Relaxed structures from a DFT study of the gas-phase addition MoO2I2 + Si2H6 → Mo(SiH3O)2I2

They can include metastable forms and fragments. Learned potentials proposed many of the starting structures.

A free molecule (6 H, 2 I, 1 Mo, 2 O and 2 Si atoms, triplet), relaxed in ωB97X-D3(BJ):
13
pbc="F F F"
Mo 0.251 -0.475 1.059
I 1.367 -1.119 3.286
I 1.987 1.155 0.08
O 0.178 -1.795 -0.237
Si 0.917 -2.032 -1.712
H 2.384 -2.124 -1.528
H 0.579 -0.913 -2.623
H 0.387 -3.307 -2.253
O -1.258 0.591 1.175
Si -1.61 2.169 0.771
H -1.39 2.372 -0.681
H -3.038 2.386 1.105
H -0.755 3.089 1.557

A free molecule (6 H, 2 I, 1 Mo, 2 O and 2 Si atoms, singlet), relaxed in ωB97X-D3(BJ):
13
pbc="F F F"
Mo 0.611 -0.027 0.486
I -1.361 -1.667 0.304
I 1.869 -1.23 2.384
O 1.434 -0.2 -1.151
Si 1.405 -1.35 -2.362
H 2.527 -1.035 -3.277
H 1.583 -2.697 -1.772
H 0.111 -1.261 -3.078
O -0.207 1.528 1.03
Si -1.685 1.897 1.714
H -1.602 3.3 2.182
H -2.741 1.754 0.685
H -1.944 0.988 2.855
